Relaxed structures: I4/mmm In(001) on Fm-3m LaS(100)

8 cells of In(001) on 5 of LaS(100), with [1-10] along [01-3]; the film is strained by −0.9% and −0.9% in the plane and +2.2% along its normal. The learned potential PET-MAD placed the film on the substrate, for up to three pairs of terminations. DFT then relaxed up to 6 Å on each side of the interface, with the rest of the substrate held and the rest of the film rigid, and the same atoms of each slab alone.

The interface (In40La20S20), relaxed in r2SCAN+rVV10:
80
Lattice="4.1477 8.2953 0 -8.2953 4.1477 0 0 0 34.56" pbc="T T F"
S -0.001 0.006 6.516
S -4.149 4.153 6.516
S -0.001 4.153 6.516
S -4.149 8.301 6.516
S -0.001 8.301 6.516
La -2.076 2.08 6.763
La -6.224 6.227 6.763
La -2.076 6.227 6.763
La 2.072 6.227 6.763
La -2.076 10.375 6.763
La 0 0.004 9.56
S -2.076 2.078 9.569
La -4.148 4.152 9.56
La 0 4.152 9.56
S -6.223 6.226 9.569
S -2.076 6.226 9.569
S 2.072 6.226 9.569
La -4.148 8.3 9.56
La 0 8.3 9.56
S -2.076 10.374 9.569
La -2.072 2.075 12.458
La -6.216 6.224 12.457
La -2.075 6.227 12.457
La 2.077 6.219 12.457
La -2.077 10.368 12.457
S 0.001 0.003 12.594
S -4.146 4.147 12.592
S 0 4.149 12.593
S -4.146 8.296 12.62
S 0.003 8.296 12.592
S -2.071 2.072 15.309
S -6.204 6.204 15.28
S -2.055 6.237 15.279
S 2.062 6.204 15.28
S -2.088 10.384 15.279
La 0.011 4.107 15.679
La -4.106 4.155 15.673
La -0.007 8.332 15.675
La 4.112 8.285 15.683
La -4.145 8.293 15.867
In 0.24 1.791 18.532
In -4.401 2.363 18.529
In -1.793 4.406 18.532
In 1.779 8.037 18.534
In 1.85 4.654 18.563
In -4.666 6.001 18.552
In -1.858 7.785 18.557
In -3.644 10.573 18.561
In -6.241 4.147 20.71
In -0.012 6.222 20.728
In -2.083 2.07 20.831
In -4.155 8.282 20.827
In -3.158 5.179 21.148
In 3.124 7.245 21.149
In -1.055 9.309 21.147
In 1.026 3.134 21.151
In -0.025 1.034 23.325
In -4.172 3.108 23.325
In -1.062 4.145 23.325
In 2.049 5.181 23.325
In -5.209 6.218 23.325
In -2.099 7.255 23.325
In 1.012 8.292 23.325
In -3.135 10.366 23.325
In -2.098 2.063 25.696
In 1.013 3.1 25.696
In -6.245 4.137 25.696
In -3.135 5.174 25.696
In -0.024 6.211 25.696
In 3.087 7.248 25.696
In -4.172 8.285 25.696
In -1.061 9.322 25.696
In -0.023 1.032 28.084
In -4.171 3.106 28.084
In -1.06 4.143 28.084
In 2.05 5.18 28.084
In -5.208 6.217 28.084
In -2.097 7.254 28.084
In 1.013 8.29 28.084
In -3.134 10.364 28.084

The strained slab of I4/mmm In(001) alone (In40), relaxed in r2SCAN+rVV10:
40
Lattice="4.1477 8.2953 0 -8.2953 4.1477 0 0 0 23.04" pbc="T T F"
In -0.028 1.037 6.761
In -4.175 3.111 6.761
In -1.065 4.148 6.761
In 2.046 5.185 6.761
In -5.212 6.222 6.761
In -2.102 7.259 6.761
In 1.009 8.296 6.761
In -3.139 10.369 6.761
In -2.102 2.071 9.149
In 1.009 3.108 9.149
In -6.249 4.145 9.149
In -3.139 5.182 9.149
In -0.028 6.218 9.149
In 3.083 7.255 9.149
In -4.176 8.292 9.149
In -1.065 9.329 9.149
In -0.028 1.037 11.52
In -4.175 3.111 11.52
In -1.065 4.147 11.52
In 2.046 5.184 11.52
In -5.212 6.221 11.52
In -2.102 7.258 11.52
In 1.009 8.295 11.52
In -3.138 10.369 11.52
In -2.101 2.066 13.891
In 1.01 3.103 13.891
In -6.248 4.14 13.891
In -3.138 5.177 13.891
In -0.027 6.214 13.891
In 3.084 7.251 13.891
In -4.175 8.288 13.891
In -1.064 9.325 13.891
In -0.026 1.035 16.279
In -4.174 3.109 16.279
In -1.063 4.146 16.279
In 2.047 5.183 16.279
In -5.211 6.22 16.279
In -2.1 7.256 16.279
In 1.01 8.293 16.279
In -3.137 10.367 16.279
